Relaxed structures from a DFT study of an O vacancy near the interface of amorphous HfO2 on amorphous InGaZn4O7

They can include metastable forms and reference structures, such as a clean host or a free molecule. Learned potentials proposed many of the starting structures, and made any amorphous part.

A periodic cell (Ga11Hf40In11O156Zn44, charge +2), relaxed in HSE06:
262
Lattice="11 0 0 0 11 0 0 0 26.5684" pbc="T T T"
O 4.394 8.678 0.128
O 10.964 7.155 0.512
O 2.967 6.541 0.638
In 1.442 2.571 0.838
O 9.73 9.542 0.823
O 6.793 9.033 0.864
Zn 0.178 10.829 1.035
Zn 7.322 7.158 1.071
O 6.16 5.599 1.291
Zn 5.907 1.872 1.402
Zn 2.85 8.433 1.369
O 5.159 0.06 1.474
O 1.342 4.535 1.476
In 8.016 10.576 1.506
O 1.85 10.005 1.57
Zn 4.409 6.063 1.938
O 10.849 1.643 1.963
Zn 3.323 0.134 2.146
Zn 10.202 7.965 2.131
O 7.805 1.5 2.228
Zn 5.561 9.271 2.44
O 2.596 1.919 2.472
O 5.375 3.301 2.581
Ga 9.292 2.41 2.714
O 8.854 4.167 2.728
Zn 6.885 4.454 2.705
O 8.45 7.3 2.719
O 4.3 7.894 2.81
Zn 1.5 5.264 3.217
O 7.097 10.051 3.509
O 0.137 6.588 3.611
Zn 0.974 1.918 3.705
In 3.701 3.278 3.709
O 3.478 5.546 3.672
O 10.313 9.236 3.851
O 4.044 10.574 3.956
In 9.03 5.781 4.094
Zn 5.815 0.356 4.312
Zn 8.225 8.705 4.275
O 9.999 1.898 4.422
O 1.714 3.62 4.42
Ga 3.817 7.227 4.486
O 6.987 5.052 4.613
Ga 0.431 8.021 4.713
Zn 10.187 10.973 4.67
O 2.266 8.341 4.774
O 4.928 2.127 5.012
O 1.307 0.335 5.09
Ga 2.789 10.105 5.147
Zn 6.247 3.501 5.418
O 8.352 7.307 5.579
O 10.049 5.023 5.807
O 5.095 7.492 5.772
Zn 9.575 3.135 5.946
Zn 1.034 4.654 5.959
Zn 6.616 6.301 6.116
O 9.04 10.535 6.168
O 6.159 0.005 6.27
O 7.761 2.539 6.373
O 0.023 7.952 6.501
Ga 1.169 1.319 6.674
Zn 4.564 1.257 6.706
O 2.321 5.884 6.719
Zn 5.483 9.17 6.68
Ga 7.806 0.685 6.797
O 3.534 9.85 6.833
O 0.373 2.936 6.894
O 5.394 4.196 7.12
In 9.436 6.582 7.287
Zn 10.2 9.575 7.389
O 2.788 1.281 7.486
Zn 1.661 7.451 7.517
Zn 3.804 5.088 7.673
O 0.293 0.157 7.81
O 7.516 5.91 7.872
In 6.654 3.018 8.308
O 6.404 9.08 8.439
Ga 2.73 10.391 8.467
O 7.84 1.223 8.584
O 5.144 1.595 8.571
O 10.758 5.526 8.61
Zn 0.681 3.804 8.657
O 9.592 8.341 8.793
O 1.657 8.867 8.791
O 2.605 4.079 9.123
O 4.4 6.316 9.247
Zn 5.923 10.931 9.211
Zn 3.389 2.249 9.292
Zn 4.864 8.212 9.414
Ga 0.357 0.874 9.513
In 6.656 5.845 9.73
O 4.14 9.985 9.695
O 10.786 2.545 9.841
O 2.126 0.611 9.888
In 7.922 8.775 9.998
O 6.556 3.844 10.233
Zn 8.536 1.032 10.317
Ga 10.404 5.861 10.348
In 0.199 8.866 10.352
O 10.215 10.78 10.415
In 2.831 5.653 10.543
O 8.589 6.137 10.676
O 0.964 6.887 10.812
O 6.262 7.636 10.816
O 7.149 10.656 10.762
O 4.017 2.014 11.187
In 3.413 10.88 11.532
O 9.324 8.622 11.594
Zn 5.591 3.025 11.683
Zn 10.636 2.699 11.776
O 10.531 4.654 11.777
O 1.644 9.701 11.926
O 8.995 1.591 12.148
O 2.287 4.563 12.225
O 3.769 6.842 12.161
Zn 9.47 10.514 12.3
Zn 2.63 2.616 12.398
Zn 8.784 5.322 12.393
Ga 5.284 7.849 12.449
Zn 2.197 7.963 12.376
O 4.872 9.629 12.539
Zn 6.405 10.844 12.584
O 0.911 1.842 12.972
Zn 8.267 8.005 13.146
Zn 0.693 5.356 13.205
O 5.12 4.054 13.268
O 6.397 1.699 13.409
O 3.624 0.733 13.519
O 6.524 7.131 13.607
O 7.739 9.894 13.607
Ga 8.189 2.26 13.701
O 8.13 4.116 13.686
Zn 3.519 5.122 13.664
Zn 1.146 10.847 13.728
O 1.383 7.077 13.845
O 10.374 9.936 13.908
O 9.436 6.597 13.95
Zn 6.432 5.071 14.138
Zn 10.781 8.082 14.35
O 2.917 3.068 14.412
Hf 4.725 2.176 14.678
O 10.882 4.271 14.708
Zn 4.038 10.177 14.702
O 4.429 8.208 14.931
Hf 1.061 2.639 14.981
O 2.137 9.624 14.994
O 9.208 1.54 15.062
Hf 8.77 10.432 15.278
O 3.071 5.698 15.45
Hf 9.229 5.17 15.507
O 0.935 0.822 15.598
Hf 2.495 7.644 15.631
O 7.191 5.836 15.759
Hf 6.258 7.696 15.785
O 8.29 8.44 15.949
O 4.759 0.658 16.02
O 5.051 3.676 16.06
O 0.535 7.87 16.216
O 8.131 3.698 16.309
O 7.438 0.454 16.434
O 10.187 10.016 16.571
O 1.75 3.275 16.793
Hf 1.243 10.28 16.924
Hf 3.321 4.541 17.123
O 5.831 9.097 17.112
O 9.712 6.085 17.21
O 5.251 6.549 17.153
Hf 8.611 1.989 17.291
O 2.772 8.785 17.348
Hf 9.887 8.122 17.38
Hf 6.532 4.645 17.482
Hf 5.808 0.055 17.701
O 1.889 0.71 18.087
O 10.18 3.517 18.055
O 2.846 6.187 18.198
O 10.127 1.027 18.26
O 7.188 2.871 18.4
Hf 4.283 7.89 18.406
Hf 0.842 2.316 18.516
O 4.804 4.233 18.519
O 0.151 9.409 18.658
O 7.606 5.761 18.784
O 7.539 0.39 18.899
O 8.602 8.7 18.853
O 4.681 9.876 19.007
O 5.056 1.469 19.226
O 2.286 3.782 19.189
Hf 9.484 5.073 19.228
O 0.378 6.921 19.453
Hf 9.359 10.591 19.577
O 5.657 7.433 19.868
Hf 4.138 3.209 20.129
Hf 1.849 5.663 20.06
Hf 7.647 7.72 20.327
Hf 1.046 8.737 20.333
Hf 7.181 1.985 20.37
O 8.618 3.638 20.408
O 2.92 7.607 20.369
O 0.606 2.001 20.516
O 2.372 10.297 20.53
Hf 4.319 10.971 20.581
O 10.933 4.668 20.718
O 8.979 1.122 20.832
O 9.002 6.431 20.897
O 10.883 10.346 21.043
O 5.864 3.417 21.112
O 3.296 1.656 21.206
O 3.553 4.994 21.16
O 8.379 9.515 21.244
O 6.164 0.492 21.403
Hf 10.003 2.734 21.583
Hf 4.699 7.442 21.692
Hf 1.55 0.681 21.822
O 4.679 9.479 21.942
O 10.942 8.04 22.074
O 1.425 6.048 22.245
O 6.702 8.036 22.176
Hf 10.242 5.91 22.429
O 7.819 2.538 22.636
O 5.718 5.919 22.637
Hf 9.857 9.889 22.828
Hf 6.548 10.081 22.776
O 10.833 1.184 22.931
O 1.748 3.388 23.012
Hf 6.544 4.111 22.951
O 1.688 9.76 22.991
Hf 2.994 4.785 23.139
O 10.292 3.972 23.185
O 3.514 7.299 23.325
O 8.266 5.535 23.382
Hf 1.486 7.766 23.498
O 8.268 10.925 23.532
O 4.624 3.539 23.624
O 2.322 1.071 23.761
O 8.791 8.336 23.798
Hf 7.109 7.099 24.097
O 5.72 0.601 24.201
Hf 0.562 2.512 24.472
O 10.925 6.734 24.45
O 5.991 8.891 24.507
Hf 7.763 1.556 24.629
O 10.819 9.645 24.674
Hf 4.04 1.948 24.84
O 7.197 3.629 24.93
Zn 9.156 4.182 24.887
O 2.449 5.753 24.859
Hf 1.848 10.489 24.968
O 9.547 2.14 25.071
O 5.581 6.154 25.236
O 2.164 8.475 25.287
Hf 3.918 7.237 25.447
O 2.407 2.94 25.613
Hf 9.836 8.128 25.627
O 3.657 0.082 25.727
O 0.002 4.128 25.751
O 8.194 6.998 25.89
O 0.816 0.907 26.024
Hf 5.553 10.241 26.045
Zn 5.913 4.449 26.234
O 7.29 0.426 26.265
O 5.137 2.644 26.334
Hf 1.105 5.672 26.403

A periodic cell (Ga11Hf40In11O156Zn44, charge +1, net moment 1 μB), relaxed in HSE06:
262
Lattice="11 0 0 0 11 0 0 0 26.5684" pbc="T T T"
O 4.376 8.651 0.058
O 2.941 6.487 0.597
O 10.939 7.136 0.558
In 1.39 2.579 0.826
O 6.742 8.972 0.886
O 9.673 9.5 0.911
Zn 0.066 10.84 1.012
Zn 7.299 7.112 1.099
O 1.843 10.036 1.217
O 6.125 5.556 1.313
Zn 2.802 8.407 1.288
Zn 5.887 1.822 1.39
O 1.28 4.531 1.444
O 5.165 0.009 1.452
In 7.938 10.507 1.579
Zn 4.361 6.027 1.92
Zn 3.293 0.125 1.985
O 10.798 1.601 2.009
Zn 10.126 7.911 2.188
O 7.743 1.422 2.34
O 2.555 1.88 2.423
Zn 5.472 9.203 2.448
O 5.345 3.22 2.592
O 8.853 4.108 2.679
Zn 6.868 4.357 2.67
Ga 9.242 2.346 2.78
O 8.388 7.228 2.793
O 4.146 7.861 2.756
Zn 1.423 5.206 3.197
O 7.012 9.93 3.55
O 3.405 5.479 3.606
Zn 0.93 1.839 3.697
In 3.653 3.227 3.688
O 0.069 6.522 3.658
O 3.975 10.588 3.831
O 10.225 9.178 3.933
In 8.99 5.676 4.117
Zn 5.764 0.298 4.293
O 1.65 3.543 4.377
Ga 3.613 7.17 4.445
Zn 8.16 8.628 4.406
O 9.914 1.848 4.508
O 7.024 4.829 4.588
O 2.16 8.392 4.671
Ga 0.365 7.955 4.778
Zn 10.057 10.924 4.771
O 4.861 2.1 5.046
Ga 2.743 10.12 5.048
O 1.278 0.358 5.107
Zn 6.258 3.337 5.471
O 4.975 7.476 5.609
O 8.142 7.136 5.672
Zn 0.959 4.612 5.893
O 9.953 4.938 5.862
Zn 6.384 6.178 5.9
Zn 9.518 3.038 6.093
O 8.896 10.356 6.203
O 6.105 10.955 6.248
O 2.253 5.929 6.396
O 10.938 7.838 6.534
Zn 5.451 9.1 6.575
Zn 4.524 1.133 6.695
Ga 1.111 1.341 6.69
O 7.754 2.384 6.707
O 3.588 10.008 6.692
O 5.466 4.628 6.923
Ga 7.705 0.492 6.994
O 0.385 2.985 6.956
In 9.357 6.522 7.323
Zn 10.205 9.473 7.426
Zn 3.736 5.303 7.483
O 2.72 1.261 7.583
O 10.997 0.283 7.706
Zn 1.577 7.175 7.718
O 6.378 8.57 8.177
In 6.652 3.55 8.337
O 7.855 5.344 8.331
O 5.204 2 8.362
Ga 2.754 10.407 8.358
O 1.626 8.927 8.512
Zn 0.7 3.946 8.723
O 10.978 5.782 8.666
O 9.425 8.236 8.756
O 7.662 0.239 8.875
O 2.657 4.174 8.944
O 3.625 6.731 8.926
Zn 3.383 2.414 9.1
Zn 4.773 8.225 9.217
Zn 5.714 0.456 9.428
Ga 0.149 0.908 9.429
O 4.239 10.168 9.542
In 7.799 9.166 9.621
O 10.797 2.611 9.822
O 1.831 0.235 9.861
In 6.963 6.058 10.014
O 5.565 4.509 10.278
In 0.719 9.292 10.332
Zn 8.034 1.628 10.395
Ga 10.467 6.241 10.366
O 10.175 10.657 10.373
In 3.506 5.381 10.518
O 6.093 7.768 10.667
O 3.675 2.036 10.982
O 8.719 6.554 11.005
O 0.684 7.397 11.062
O 6.303 1.158 11.173
Zn 5.435 2.882 11.536
In 3.499 10.956 11.502
O 10.661 4.809 11.645
Zn 10.663 2.83 11.743
O 7.945 9.613 11.672
O 9.002 1.745 12.145
O 3.816 6.827 12.095
O 1.844 9.778 12.115
O 2.428 4.574 12.154
Zn 9.461 10.78 12.154
Zn 2.229 7.886 12.297
Zn 2.565 2.6 12.446
Ga 5.269 7.902 12.373
Zn 9.031 5.402 12.519
O 4.911 9.683 12.453
Zn 6.505 10.82 12.753
O 0.828 1.882 12.995
Zn 8.127 8.137 12.971
Zn 0.858 5.388 13.115
O 5.181 3.859 13.249
O 6.494 7.019 13.428
O 3.82 0.852 13.463
O 8.198 4.17 13.66
Zn 3.579 4.96 13.737
Ga 8.283 2.323 13.825
O 1.418 7.112 13.83
O 10.155 9.935 13.757
Zn 1.048 10.855 13.762
O 6.617 1.555 13.932
O 9.373 6.812 13.919
Zn 6.456 5.077 13.991
O 7.224 9.518 14.281
O 2.887 3.075 14.432
Zn 10.808 8.118 14.363
O 10.89 4.395 14.624
Zn 4.073 10.227 14.637
Hf 4.818 2.169 14.733
O 4.486 8.279 14.865
Hf 1.023 2.706 15.012
O 2.145 9.678 14.971
O 9.348 1.595 15.155
O 3.108 5.72 15.449
Hf 8.757 10.326 15.388
Hf 9.246 5.332 15.482
Hf 2.573 7.683 15.541
O 1.011 0.857 15.581
O 7.217 5.908 15.648
Hf 6.433 7.847 15.613
O 4.766 0.656 16.086
O 5.052 3.746 16.068
O 0.62 7.781 16.187
O 8.464 8.369 16.167
O 8.21 3.817 16.295
O 10.343 9.953 16.505
O 7.574 0.441 16.563
O 1.72 3.354 16.81
Hf 1.351 10.325 16.925
O 5.338 6.591 17.052
O 5.896 9.096 17.105
Hf 8.718 2.083 17.236
Hf 3.334 4.597 17.151
O 9.775 6.054 17.255
O 2.852 8.796 17.284
Hf 6.544 4.714 17.412
Hf 10.105 8.077 17.498
Hf 5.859 0.069 17.723
O 1.957 0.774 18.096
O 10.196 3.502 18.091
O 10.142 1.012 18.258
O 7.216 2.853 18.333
O 2.937 6.232 18.277
Hf 4.442 7.939 18.262
Hf 0.87 2.338 18.547
O 4.843 4.266 18.518
O 0.296 9.47 18.654
O 7.606 5.794 18.774
O 8.747 8.699 18.935
O 7.488 0.299 19.035
O 4.701 9.905 18.998
O 5.082 1.495 19.245
O 2.302 3.816 19.196
Hf 9.469 5.08 19.232
O 0.356 6.965 19.38
Hf 9.361 10.625 19.604
O 5.639 7.45 19.855
Hf 4.159 3.227 20.113
Hf 1.84 5.707 20.075
Hf 7.177 1.988 20.342
Hf 7.655 7.726 20.312
O 8.607 3.64 20.406
Hf 1.059 8.775 20.374
O 0.603 2.004 20.534
O 2.797 7.591 20.571
O 2.385 10.319 20.616
Hf 4.337 10.986 20.595
O 10.922 4.7 20.712
O 8.973 1.149 20.847
O 8.983 6.426 20.91
O 5.873 3.43 21.11
O 10.869 10.349 21.074
O 3.311 1.676 21.214
O 3.538 4.987 21.187
O 8.346 9.537 21.303
O 6.149 0.533 21.451
Hf 9.993 2.748 21.592
Hf 4.689 7.413 21.688
Hf 1.558 0.724 21.878
O 4.722 9.462 21.912
O 10.948 8.004 22.08
O 6.717 7.992 22.164
O 1.396 5.97 22.293
Hf 10.213 5.919 22.456
O 7.829 2.547 22.665
O 5.713 5.905 22.655
Hf 6.613 10.048 22.72
O 10.805 1.175 22.948
O 1.702 3.244 22.937
Hf 9.905 9.881 22.889
Hf 6.521 4.09 22.965
Hf 2.916 4.67 23.123
O 1.559 9.753 23.073
O 10.29 3.976 23.195
O 8.263 5.513 23.407
O 3.548 7.359 23.357
Hf 1.518 7.727 23.483
O 4.597 3.501 23.617
O 8.287 10.905 23.566
O 2.31 1.002 23.828
O 8.838 8.286 23.799
Hf 7.114 7.091 24.101
O 5.726 0.61 24.237
Hf 0.521 2.482 24.489
O 10.941 6.732 24.487
O 6.076 8.907 24.484
Hf 7.74 1.529 24.645
O 2.435 5.715 24.807
O 10.74 9.714 24.808
Hf 4.028 1.913 24.851
Zn 9.125 4.163 24.887
O 7.166 3.605 24.951
O 9.521 2.138 25.096
Hf 1.815 10.445 25.093
O 5.596 6.141 25.25
O 2.101 8.405 25.307
Hf 3.908 7.177 25.429
O 2.382 2.95 25.582
O 10.978 4.122 25.74
Hf 9.83 8.114 25.664
O 3.665 0.066 25.755
O 8.181 6.996 25.916
O 0.77 0.95 26.048
Hf 5.566 10.215 26.022
Zn 5.889 4.425 26.241
O 7.295 0.408 26.311
O 5.096 2.634 26.356
Hf 1.075 5.681 26.363

A periodic cell (Ga11Hf40In11O156Zn44), relaxed in HSE06:
262
Lattice="11 0 0 0 11 0 0 0 26.5684" pbc="T T T"
O 4.366 8.637 0.119
O 10.944 7.106 0.53
O 2.95 6.476 0.648
In 1.446 2.503 0.856
O 6.763 8.945 0.876
O 9.709 9.476 0.86
Zn 0.147 10.771 1.049
Zn 7.34 7.082 1.107
O 6.174 5.519 1.334
Zn 5.928 1.794 1.394
Zn 2.854 8.36 1.427
O 1.298 4.466 1.461
O 1.858 9.957 1.466
O 5.19 10.984 1.462
In 7.98 10.478 1.551
O 10.858 1.557 2.009
Zn 4.415 5.995 1.956
Zn 3.338 0.073 2.068
Zn 10.183 7.889 2.178
O 7.81 1.398 2.295
O 2.617 1.841 2.455
Zn 5.528 9.154 2.477
O 5.391 3.191 2.588
O 8.893 4.076 2.693
Zn 6.902 4.332 2.738
Ga 9.299 2.317 2.776
O 8.448 7.202 2.767
O 4.24 7.788 2.849
Zn 1.492 5.147 3.214
O 7.091 9.911 3.523
O 3.471 5.403 3.622
O 0.147 6.486 3.633
Zn 0.989 1.797 3.718
In 3.733 3.168 3.734
O 10.325 9.143 3.888
O 4.056 10.527 3.873
In 9.035 5.66 4.118
Zn 5.842 0.241 4.32
O 1.725 3.491 4.404
Zn 8.241 8.634 4.417
O 9.993 1.805 4.493
Ga 3.696 7.047 4.56
O 7.092 4.781 4.659
Ga 0.456 7.919 4.748
O 2.259 8.327 4.702
Zn 10.157 10.879 4.755
O 1.343 0.298 5.131
O 4.958 2.018 5.057
Ga 2.823 10.055 5.088
Zn 6.327 3.282 5.563
O 8.265 7.134 5.63
O 5.074 7.322 5.718
O 10.046 4.905 5.832
Zn 1.044 4.596 5.902
Zn 9.581 3.007 6.077
Zn 6.564 6.068 6.14
O 8.982 10.266 6.155
O 6.176 10.8 6.248
O 2.385 5.914 6.344
O 0.057 7.815 6.514
Zn 5.538 8.963 6.646
Zn 4.619 1.037 6.715
Ga 1.159 1.32 6.697
O 7.841 2.275 6.66
O 3.668 9.937 6.734
Ga 7.777 0.387 6.973
O 0.448 2.972 6.953
O 5.528 4.468 7.034
In 9.476 6.527 7.281
Zn 10.331 9.458 7.41
Zn 3.825 5.241 7.5
O 2.771 1.224 7.568
O 10.998 0.31 7.712
Zn 1.745 7.186 7.7
O 7.779 5.488 8.032
O 5.247 1.928 8.348
O 6.442 8.26 8.256
In 6.866 3.415 8.437
Ga 2.798 10.415 8.371
O 1.639 8.951 8.488
Zn 0.751 3.941 8.721
O 0.006 5.755 8.655
O 7.637 0.072 8.803
O 9.56 8.248 8.772
O 2.699 4.18 8.916
O 3.575 6.77 8.905
Zn 3.477 2.437 9.049
Zn 4.735 8.266 9.287
Ga 0.161 0.922 9.443
Zn 5.817 0.463 9.472
In 7.887 9.135 9.611
O 4.28 10.181 9.558
In 6.824 6.185 9.71
O 1.847 0.223 9.86
O 10.909 2.63 9.858
O 5.475 4.646 10.313
Ga 10.407 6.264 10.313
In 0.689 9.283 10.298
O 10.186 10.677 10.381
Zn 7.92 2.096 10.475
In 3.471 5.416 10.521
O 5.997 7.762 10.732
O 8.608 6.519 10.811
O 3.653 2.078 10.965
O 0.627 7.4 11.062
O 6.297 1.205 11.224
Zn 5.391 2.97 11.489
In 3.466 10.994 11.485
O 10.549 4.857 11.642
Zn 10.642 2.887 11.75
O 7.925 9.606 11.657
O 2.335 4.606 12.129
O 1.807 9.798 12.106
Zn 9.376 10.86 12.103
O 8.966 1.83 12.163
O 3.737 6.827 12.176
Zn 2.16 7.913 12.305
Zn 2.535 2.641 12.425
Zn 8.854 5.466 12.397
Ga 5.197 7.917 12.401
O 4.844 9.711 12.497
Zn 6.457 10.863 12.733
O 0.803 1.915 13.002
Zn 8.051 8.193 12.989
Zn 0.757 5.435 13.078
O 5.118 3.904 13.244
O 3.775 0.909 13.45
O 6.429 7.07 13.483
O 8.15 4.244 13.655
Zn 3.509 5.039 13.694
O 10.096 10.002 13.734
Zn 0.998 10.9 13.731
Ga 8.24 2.393 13.832
O 1.337 7.141 13.839
O 9.308 6.847 13.855
O 6.584 1.62 13.964
Zn 6.386 5.116 13.993
Zn 10.731 8.173 14.318
O 7.158 9.59 14.268
O 2.849 3.136 14.427
O 10.847 4.422 14.624
Zn 4.033 10.265 14.599
Hf 4.776 2.217 14.717
O 4.425 8.312 14.886
Hf 0.997 2.748 15.004
O 2.103 9.731 14.959
O 9.299 1.636 15.154
Hf 9.197 5.372 15.432
Hf 8.7 10.401 15.352
O 3.061 5.767 15.45
Hf 2.514 7.728 15.525
O 0.953 0.899 15.581
Hf 6.376 7.873 15.611
O 7.171 5.939 15.657
O 4.725 0.699 16.08
O 5.027 3.792 16.068
O 8.412 8.408 16.117
O 0.555 7.892 16.166
O 8.184 3.856 16.287
O 10.249 10.028 16.516
O 7.529 0.489 16.566
O 1.705 3.381 16.816
Hf 1.276 10.345 16.898
Hf 3.312 4.633 17.138
O 5.303 6.619 17.06
O 5.851 9.13 17.099
Hf 8.691 2.122 17.228
O 9.735 6.095 17.217
O 2.791 8.809 17.287
Hf 6.519 4.743 17.409
Hf 10.015 8.12 17.454
Hf 5.817 0.1 17.705
O 1.9 0.781 18.082
O 10.181 3.542 18.08
O 10.1 1.056 18.275
O 7.19 2.881 18.329
O 2.911 6.248 18.293
Hf 4.392 7.965 18.258
Hf 0.845 2.361 18.54
O 4.819 4.29 18.519
O 0.22 9.478 18.645
O 7.589 5.825 18.782
O 8.68 8.71 18.918
O 7.452 0.313 19.033
O 4.667 9.925 18.992
O 5.056 1.514 19.244
O 2.277 3.826 19.212
Hf 9.461 5.111 19.224
O 0.328 6.957 19.392
Hf 9.322 10.635 19.587
O 5.595 7.459 19.852
Hf 4.138 3.249 20.11
Hf 1.818 5.715 20.087
Hf 7.154 1.997 20.335
Hf 7.617 7.721 20.304
O 8.591 3.65 20.393
Hf 1.023 8.781 20.353
O 0.578 2.023 20.533
O 2.763 7.609 20.578
O 2.352 10.336 20.56
Hf 4.309 10.997 20.588
O 10.898 4.707 20.718
O 8.944 1.147 20.851
O 8.96 6.44 20.915
O 5.854 3.435 21.116
O 10.84 10.357 21.063
O 3.28 1.689 21.198
O 3.536 5.019 21.186
O 8.317 9.534 21.293
O 6.121 0.535 21.45
Hf 9.962 2.752 21.591
Hf 4.658 7.413 21.689
Hf 1.534 0.722 21.845
O 4.675 9.468 21.916
O 10.924 8.018 22.068
O 6.678 8 22.162
O 1.378 5.98 22.295
Hf 10.197 5.918 22.455
O 7.818 2.549 22.663
O 5.697 5.904 22.66
Hf 6.563 10.055 22.731
O 10.806 1.183 22.946
Hf 9.848 9.871 22.854
O 1.712 3.305 22.994
Hf 6.514 4.092 22.969
O 1.623 9.748 23.01
Hf 2.94 4.722 23.142
O 10.27 3.973 23.193
O 8.238 5.511 23.399
O 3.518 7.284 23.359
Hf 1.493 7.739 23.469
O 4.594 3.505 23.633
O 8.255 10.905 23.558
O 2.32 1.021 23.785
O 8.794 8.291 23.796
Hf 7.083 7.085 24.103
O 5.708 0.597 24.234
Hf 0.525 2.482 24.495
O 10.924 6.729 24.454
O 6.02 8.889 24.491
Hf 7.733 1.525 24.652
O 10.771 9.655 24.723
Hf 4.033 1.906 24.853
Zn 9.121 4.16 24.89
O 2.436 5.69 24.864
O 7.168 3.603 24.955
Hf 1.824 10.447 25.001
O 9.519 2.119 25.094
O 5.574 6.135 25.268
O 2.127 8.425 25.279
Hf 3.884 7.179 25.467
O 2.379 2.908 25.615
Hf 9.828 8.093 25.643
O 3.645 0.044 25.748
O 10.966 4.115 25.734
O 8.184 6.968 25.898
O 0.789 0.883 26.041
Hf 5.549 10.193 26.049
O 7.29 0.382 26.296
Zn 5.903 4.413 26.264
O 5.116 2.608 26.354
Hf 1.084 5.629 26.408
